Relaxed surfaces of PbSb2O6 (P-31m)

Miller indices refer to the conventional cell with roughly a = 5.3 Å, c = 5.4 Å. A slab's termination, or an adsorbate's site, needn't be the most stable one. Unless it was free, the lattice is the bulk crystal's, which may come from another functional.

A (10-11) slab (18 O, 3 Pb and 6 Sb atoms), relaxed in r2SCAN:
27
Lattice="5.3177 0 0 2.6589 7.1043 0 0 0 23.7125" pbc="T T F"
O 4.235 0.189 7.264
O 3.197 2.921 7.366
Sb 2.702 1.219 7.965
O 4.315 6.623 7.96
Pb 5.035 4.006 8.356
O 0.941 1.836 8.715
Sb 5.307 0.064 8.902
O 2.058 5.317 9.355
O 3.704 1.06 9.634
O 4.312 4.191 10.716
O 3.339 6.997 10.784
Sb 2.65 5.19 11.25
O 1.659 3.487 11.583
Pb 2.659 1.134 11.856
O 6.318 5.885 12.13
Sb 5.327 4.182 12.462
O 4.637 2.374 12.929
O 3.665 5.181 12.997
O 1.614 1.207 14.078
O 5.918 4.054 14.358
Sb 5.328 2.203 14.811
O 4.377 0.432 14.998
Pb 2.941 5.366 15.357
Sb 2.615 1.048 15.748
O 3.661 2.749 15.752
O 4.779 6.451 16.346
O 1.083 2.079 16.449

A (10-12) slab (60 O, 10 Pb and 20 Sb atoms), relaxed in r2SCAN:
90
Lattice="10.6354 0 0 0 10.6816 0 0 0 26.2169" pbc="T T F"
O 4.223 10.092 7.388
O 9.636 10.186 7.392
Pb 2.631 7.093 7.57
O 6.961 9.341 7.691
O 1.735 9.201 7.869
O 8.434 1.976 8.348
Sb 8.035 0.152 8.363
O 3.251 1.976 8.393
Sb 2.755 0.185 8.459
O 10.169 7.546 8.575
O 4.618 7.562 8.628
Sb 5.37 9.45 8.85
Sb 10.632 9.437 8.889
O 0.988 0.456 9.299
O 6.3 0.451 9.376
O 6.962 5.908 9.482
O 1.743 6.082 9.456
Pb 5.216 2.663 9.613
Pb 10.321 2.654 9.619
O 3.747 10.075 9.937
O 9.017 10.102 9.9
O 4.306 5.034 10.015
O 9.689 5.034 10.07
Sb 5.381 6.7 10.316
Sb 0.018 6.768 10.311
O 6.07 8.551 10.466
O 0.694 8.632 10.582
O 7.393 3.498 10.965
O 2.009 3.56 10.969
Sb 2.702 5.415 11.119
Sb 7.998 5.4 11.081
O 3.74 7.097 11.404
O 9.014 7.104 11.389
O 9.639 2.047 11.889
O 4.318 2.062 11.851
O 1.057 6.184 11.907
O 6.37 6.161 11.963
Pb 7.957 9.361 12.034
Pb 2.668 9.356 12.067
O 1.668 1.071 12.459
O 6.993 1.067 12.477
Sb 2.64 2.797 12.695
Sb 7.97 2.793 12.728
O 3.324 4.667 12.866
O 8.63 4.671 12.859
O 4.664 10.258 13.358
O 9.97 10.262 13.351
Sb 0.019 1.451 13.522
Sb 5.324 1.454 13.489
O 6.302 3.18 13.74
O 0.991 3.177 13.758
Pb 10.626 5.573 14.15
Pb 5.337 5.568 14.183
O 3.655 2.2 14.328
O 1.602 8.745 14.31
O 6.924 8.768 14.254
O 8.976 2.186 14.366
O 4.28 7.825 14.828
O 9.554 7.832 14.813
Sb 5.296 9.529 15.136
Sb 10.593 9.514 15.098
O 0.65 0.687 15.247
O 5.901 0.749 15.252
O 1.965 6.297 15.635
O 7.225 6.378 15.751
Sb 2.641 8.161 15.906
Sb 7.913 8.229 15.901
O 3.606 9.895 16.147
O 8.988 9.895 16.202
O 4.278 4.827 16.317
O 9.548 4.855 16.28
Pb 2.973 1.593 16.598
Pb 8.078 1.585 16.604
O 6.332 9.021 16.735
O 6.994 3.797 16.841
O 0.916 8.847 16.761
O 1.671 3.792 16.918
Sb 2.663 5.493 17.328
Sb 7.924 5.479 17.367
O 3.125 7.384 17.642
O 8.676 7.367 17.589
O 10.043 2.271 17.824
Sb 10.539 4.063 17.757
O 4.86 2.271 17.869
Sb 5.26 4.096 17.854
O 0.924 5.728 18.347
O 6.333 5.588 18.526
Pb 0.027 7.836 18.647
O 3.658 4.743 18.825
O 9.071 4.837 18.829

A (11-22) slab (36 O, 6 Pb and 12 Sb atoms), relaxed in r2SCAN:
54
Lattice="7.5855 0 0 0 9.2105 0 0 0 24.5316" pbc="T T F"
O 4.487 0 6.949
O 2.189 2.734 7.435
O 2.189 6.476 7.435
O 5.2 2.65 7.484
O 5.2 6.561 7.484
Pb 0.028 0 7.782
Sb 3.577 1.552 7.789
Sb 3.577 7.659 7.789
O 2.34 0 8.264
Pb 1.9 4.605 8.953
O 6.91 4.605 8.981
O 7.171 1.67 9.343
Sb 5.684 3.062 9.344
Sb 5.684 6.149 9.344
O 7.171 7.541 9.343
O 4.173 1.729 9.64
O 4.44 4.605 9.63
O 4.173 7.481 9.64
O 1.187 0 11.034
O 1.454 2.832 11.241
O 1.454 6.379 11.241
Sb 7.541 1.533 11.346
O 6.084 2.888 11.285
O 6.084 6.323 11.285
Sb 7.541 7.677 11.346
Pb 3.724 0 11.447
O 6.288 0 11.609
O 3.032 4.605 12.923
Pb 5.596 4.605 13.085
O 3.236 1.717 13.247
Sb 1.779 3.072 13.186
Sb 1.779 6.138 13.186
O 3.236 7.493 13.247
O 0.281 1.774 13.29
O 0.281 7.437 13.29
O 0.548 4.605 13.498
O 4.88 0 14.902
O 5.146 2.876 14.891
O 5.146 6.335 14.891
Sb 3.635 1.544 15.188
O 2.149 2.936 15.189
O 2.149 6.275 15.189
Sb 3.635 7.667 15.188
O 2.41 0 15.55
Pb 7.42 0 15.579
O 6.979 4.605 16.267
Sb 5.743 3.053 16.743
Pb 1.706 4.605 16.75
Sb 5.743 6.157 16.743
O 4.119 1.955 17.047
O 4.119 7.255 17.047
O 7.13 1.871 17.097
O 7.13 7.339 17.097
O 4.832 4.605 17.583

A (21-33) slab (54 O, 9 Pb and 18 Sb atoms), relaxed in r2SCAN:
81
Lattice="7.5855 0 0 1.8639 13.9453 0 0 0 25.3255" pbc="T T F"
O 4.422 9.075 7.092
O 5.037 11.785 7.323
O 2.022 11.782 7.42
Sb 3.463 10.669 7.781
O 2.258 6.31 7.875
O 5.254 6.537 7.932
Pb 7.571 9.211 7.905
Sb 3.581 7.59 8.108
O 2.362 2.671 8.34
O 2.281 9.139 8.412
O 5.305 2.645 8.46
O 6.742 13.865 8.516
Sb 3.728 1.524 8.877
Pb 9.37 13.794 8.916
Sb 5.558 12.378 9.122
O 7.089 11.048 9.266
O 4.326 13.94 9.296
Pb 1.988 4.649 9.582
O 4.09 11.071 9.593
O 6.96 4.794 9.7
O 7.188 7.766 9.67
Sb 5.726 6.354 9.832
O 4.187 7.682 9.958
Sb 5.745 3.297 10.26
O 4.483 4.856 10.318
O 7.202 1.935 10.454
O 4.202 2.022 10.705
O 8.974 12.508 10.947
O 6.023 12.501 11.053
O 8.759 9.658 11.154
Sb 7.487 11.178 11.262
Sb 7.556 8.14 11.645
Pb 3.715 9.594 11.606
O 6.1 6.791 11.734
O 1.479 6.86 11.715
O 6.274 9.675 11.73
O 1.48 3.273 12.202
O 6.115 3.402 12.234
O 1.175 0.435 12.362
Sb 7.55 2.027 12.417
Pb 3.728 0.516 12.663
Sb 1.77 12.949 12.909
O 6.281 0.597 12.963
O 3.205 11.575 13.091
O 7.84 11.703 13.124
O 3.045 5.301 13.595
O 7.84 8.116 13.611
O 3.219 8.185 13.591
Pb 5.605 5.382 13.719
Sb 1.763 6.836 13.68
Sb 1.832 3.798 14.064
O 8.146 5.318 14.172
O 3.297 2.476 14.273
O 0.346 2.469 14.378
O 5.118 12.955 14.621
O 2.117 13.041 14.871
O 4.837 10.121 15.007
Sb 3.575 11.679 15.065
O 5.132 7.295 15.367
Sb 3.594 8.623 15.494
O 2.36 10.183 15.626
O 5.23 3.905 15.733
O 2.131 7.211 15.655
Pb 7.331 10.327 15.744
O 4.994 1.036 16.03
O 2.23 3.928 16.06
Sb 3.761 2.599 16.204
Pb 7.535 1.182 16.409
Sb 5.591 13.453 16.449
O 2.577 1.111 16.809
O 7.039 5.837 16.913
O 4.014 12.331 16.865
O 6.958 12.306 16.985
Sb 5.739 7.386 17.217
Pb 1.749 5.766 17.42
O 4.066 8.44 17.394
Sb 5.857 4.308 17.545
O 7.061 8.667 17.45
O 7.298 3.195 17.905
O 4.283 3.192 18.002
O 4.897 5.902 18.233

A (11-20) slab (24 O, 4 Pb and 8 Sb atoms), relaxed in r2SCAN:
36
Lattice="5.4095 0 0 0 9.2105 0 0 0 24.4126" pbc="T T F"
O 2.033 2.883 7.123
O 2.033 6.327 7.123
O 1.479 0 7.688
Pb 0.745 4.605 7.907
Sb 2.597 1.523 8.268
Sb 2.597 7.688 8.268
O 3.885 0 8.462
O 3.927 2.643 9.286
O 3.927 6.568 9.286
O 1.61 1.742 9.948
O 1.61 7.469 9.948
O 1.831 4.605 10.055
Pb 5.366 0 10.78
Sb 2.833 3.053 10.876
Sb 2.833 6.157 10.876
O 3.9 4.605 11.565
O 3.789 1.671 11.953
O 3.789 7.539 11.953
O 1.62 2.934 12.459
O 1.62 6.276 12.459
O 1.51 0 12.848
Sb 2.576 1.552 13.537
Sb 2.576 7.659 13.537
Pb 0.043 4.605 13.633
O 3.578 0 14.357
O 3.799 2.864 14.465
O 3.799 6.347 14.465
O 1.483 1.963 15.127
O 1.483 7.248 15.127
O 1.524 4.605 15.951
Sb 2.812 3.082 16.145
Sb 2.812 6.128 16.145
Pb 4.665 0 16.506
O 3.93 4.605 16.724
O 3.377 1.722 17.289
O 3.377 7.488 17.289

A (3-1-23) slab (54 O, 9 Pb and 18 Sb atoms), relaxed in r2SCAN:
81
Lattice="7.5855 0 0 -1.8639 13.9453 0 0 0 26.8806" pbc="T T F"
O 7.419 0.398 7.4
O 1.98 2.253 7.895
Pb 3.461 0.532 8.426
Sb 0.204 2.037 8.442
O 0.112 12.691 8.4
O 5.846 2.391 8.485
O 5.506 5.264 8.527
Sb -1.674 13.054 8.848
O 3.965 12.733 9.003
O 0.116 7.118 9.152
O 0.166 3.662 9.606
Pb 1.79 5.552 9.73
Sb 5.931 6.805 9.674
O 3.548 9.973 9.695
Sb 5.747 3.828 9.845
O 3.964 7.155 9.787
O 0.416 0.748 9.923
O 3.807 3.658 10.273
O 5.882 11.78 10.38
Sb 3.893 11.643 10.661
O 3.539 0.848 10.927
O 5.887 8.408 10.866
O 6.121 5.422 11.037
Pb 0.142 10.158 11.04
Sb 3.911 8.651 11.096
O 1.945 11.934 11.065
O 5.823 2.655 11.481
O 1.963 8.441 11.55
Sb 3.885 2.559 11.92
O 3.965 13.177 11.971
O 4.232 10.324 12.127
O 1.712 5.693 12.213
Pb 0.034 1.039 12.333
O 1.948 2.801 12.348
Sb 2.035 13.439 12.365
O 3.997 7.53 12.773
O 0.103 13.289 12.836
O 3.982 4.058 13.247
Sb 2.073 7.388 13.241
O 4.224 1.203 13.384
Pb 5.851 5.852 13.44
O -0.107 10.5 13.496
Sb 2.044 4.315 13.64
O 0.135 7.646 13.634
O 2.151 12.359 14.045
O 0.12 4.173 14.107
O 2.169 8.902 14.532
Pb 4.083 10.664 14.548
Sb 0.218 12.209 14.516
O 2.405 6.01 14.668
O -0.115 1.379 14.754
O 5.873 12.471 14.91
Sb 0.232 9.145 14.961
O 2.154 3.262 15.33
O 5.88 9.048 15.4
Pb 3.975 1.545 15.841
Sb 0.206 3.053 15.785
O 5.582 6.281 15.843
O 0.309 13.714 15.816
O 5.816 3.295 16.015
O 0.578 10.855 15.954
Sb 0.224 0.06 16.22
O 3.957 13.869 16.5
O 0.31 8.045 16.608
Sb 5.955 7.875 17.035
O 3.701 10.955 16.958
O 0.153 4.549 17.094
O 0.569 1.73 17.186
Sb 5.772 4.898 17.206
Pb 2.327 6.151 17.151
O 3.951 8.041 17.274
O 4.002 4.585 17.728
O -1.712 12.915 17.878
Sb 3.927 12.595 18.033
O 6.197 6.439 18.354
O 5.857 9.313 18.395
Sb 3.914 9.666 18.439
Pb 0.656 11.171 18.455
O 2.142 12.957 18.481
O 2.137 9.45 18.986
O 4.283 11.305 19.48

A (21-32) slab (84 O, 14 Pb and 28 Sb atoms), relaxed in r2SCAN:
126
Lattice="11.9321 0 0 -0.165 15.1702 0 0 0 24.666" pbc="T T F"
O 3.501 7.556 7.248
O 3.287 0.136 7.274
O 2.65 11.74 7.496
O 2.806 3.834 7.61
Pb 0.061 0.11 7.694
O 5.197 5.241 7.687
O 5.142 13.111 7.715
O 11.126 3.746 7.889
Sb 3.308 5.81 7.876
Sb 3.238 13.573 7.941
O 11.048 11.694 7.98
O 1.37 5.833 8.236
O 8.513 1.755 8.398
Sb 0.976 3.92 8.371
O 8.28 9.342 8.422
Sb 0.909 11.575 8.446
O 1.254 13.589 8.476
Pb 4.337 9.192 8.611
Pb 4.432 1.802 8.698
O 1.231 9.644 8.668
O 1.132 1.872 8.75
O 7.779 5.703 9.031
O 10.118 7.177 9.143
O 7.736 13.393 9.089
Sb 8.198 7.646 9.197
Sb 8.291 0.136 9.276
O 10.16 14.879 9.273
O 6.162 7.627 9.375
O 6.286 0.155 9.482
Sb 5.842 5.634 9.506
Pb 9.492 3.629 9.583
Pb 9.389 11.057 9.575
Sb 5.772 13.327 9.575
O 3.864 5.999 9.745
O 3.788 13.705 9.804
O 5.777 3.689 10.004
O 5.725 11.392 10.028
O 1.183 3.901 10.309
O 1.124 11.529 10.387
Sb 1.081 9.51 10.647
O 3.101 1.655 10.709
O 3.074 9.145 10.68
O 11.005 9.539 10.728
Sb 1.112 1.967 10.774
O 0.692 7.569 10.781
O 0.738 0.026 10.899
O 11.056 2.008 10.902
Sb 10.638 7.567 10.998
O 8.623 7.955 11.081
Sb 10.7 0.053 11.244
O 8.72 0.399 11.152
O 10.571 5.615 11.458
O 6.03 5.738 11.5
O 5.916 13.4 11.575
Pb 2.315 5.833 11.655
O 10.458 13.308 11.679
Pb 2.203 13.347 11.758
O 7.849 3.499 12.012
Sb 5.887 3.817 11.993
Sb 5.804 11.447 12.026
O 7.76 11.161 12.103
O 5.461 1.889 12.277
O 5.4 9.5 12.277
O 3.936 3.935 12.389
O 3.832 11.495 12.389
Sb 3.429 9.547 12.64
O 1.472 9.834 12.563
Sb 3.51 2.008 12.673
O 1.548 2.325 12.654
Pb 7.03 7.647 12.908
O 10.706 7.686 12.987
Pb 6.917 15.161 13.011
O 3.316 7.595 13.091
O 3.368 0.086 13.166
O 10.758 0.209 13.208
Sb 10.629 5.771 13.423
O 0.678 5.426 13.514
O 0.609 13.04 13.585
Sb 10.526 13.427 13.668
O 10.273 3.816 13.764
O 8.659 5.798 13.767
Sb 8.285 3.857 13.892
O 10.159 11.455 13.938
O 8.54 13.425 13.885
O 6.296 4.169 13.957
Sb 8.151 11.484 14.019
O 6.158 11.849 13.986
O 8.108 9.465 14.279
O 8.214 1.923 14.357
O 3.507 9.602 14.638
O 3.62 2.135 14.662
O 5.444 7.289 14.862
O 5.368 14.995 14.921
Pb 11.837 2.196 15.083
Sb 3.46 7.667 15.091
Pb 11.776 9.937 15.091
Sb 3.555 0.19 15.16
O 3.111 5.669 15.184
O 3.07 13.368 15.291
Sb 1.106 5.688 15.39
O 11.004 6.115 15.393
Sb 1.034 13.348 15.469
O 11.046 13.817 15.523
O 1.618 0.121 15.635
O 1.497 7.602 15.577
O 8.265 3.952 15.916
Pb 4.965 4.022 15.968
O 8.001 11.35 15.998
Pb 4.895 11.803 16.055
O 7.978 7.405 16.19
Sb 8.324 9.419 16.22
O 0.952 11.653 16.244
Sb 8.421 1.904 16.295
O 0.884 4.069 16.268
O 7.863 15.161 16.43
Sb 5.995 7.421 16.725
O 10.116 9.3 16.686
Sb 6.089 0.014 16.79
O 10.203 2.079 16.777
O 4.2 0.583 16.979
Pb 9.336 5.714 16.972
O 4.091 7.883 16.951
O 6.591 1.99 17.056
O 6.582 9.255 17.17
O 6.11 5.688 17.392
O 5.731 13.438 17.418
